Relaxed surfaces of HfCoP (Pnma)

Miller indices refer to the conventional cell with roughly a = 6.2 Å, b = 3.6 Å, c = 7.0 Å. A slab's termination, or an adsorbate's site, needn't be the most stable one. Unless it was free, the lattice is the bulk crystal's, which may come from another functional.

A (010) slab (8 Co, 8 Hf and 8 P atoms), relaxed in RPBE:
24
Lattice="6.3134 0 0 0 7.1562 0 0 0 20.5408" pbc="T T F"
P 4.897 4.509 7.389
P 1.74 6.226 7.389
Hf 0.224 1.232 7.598
Hf 3.381 2.346 7.598
Co 0.852 3.931 7.61
Co 4.009 6.803 7.61
Co 2.211 0.505 9.331
Co 5.367 3.073 9.331
Hf 3.04 4.911 9.318
Hf 6.197 5.823 9.318
P 4.59 0.795 9.374
P 1.433 2.783 9.374
Hf 0.116 1.333 11.223
Hf 3.273 2.245 11.223
Co 0.946 4.083 11.21
P 4.88 4.373 11.167
P 1.723 6.361 11.167
Co 4.103 6.651 11.21
Co 2.305 0.353 12.931
Co 5.461 3.225 12.931
Hf 2.932 4.81 12.943
Hf 6.089 5.924 12.943
P 4.574 0.931 13.152
P 1.417 2.648 13.152

A (010) slab with CO added as an adsorbate (1 C, 8 Co, 8 Hf, 1 O and 8 P atoms), relaxed in RPBE with the first 12 atoms held:
26
Lattice="6.3134 0 0 0 7.1562 0 0 0 20.5408" pbc="T T F"
P 4.897 4.509 6.139
P 1.74 6.226 6.139
Hf 0.224 1.232 6.348
Hf 3.381 2.346 6.348
Co 0.852 3.931 6.36
Co 4.009 6.803 6.36
Co 2.211 0.505 8.081
P 4.59 0.795 8.124
P 1.433 2.783 8.124
Co 5.367 3.073 8.081
Hf 3.04 4.911 8.068
Hf 6.197 5.823 8.068
Hf 0.12 1.325 9.94
Co 0.92 4.088 9.948
P 4.872 4.373 9.908
P 1.722 6.348 9.919
Hf 3.259 2.23 9.985
Co 4.07 6.663 9.994
Co 5.442 3.197 11.653
Hf 2.995 4.765 11.702
Hf 6.09 5.901 11.718
Co 2.328 0.257 11.865
P 4.609 0.961 11.882
P 1.408 2.685 11.864
C 1.576 6.702 13.241
O 0.723 6.19 13.948
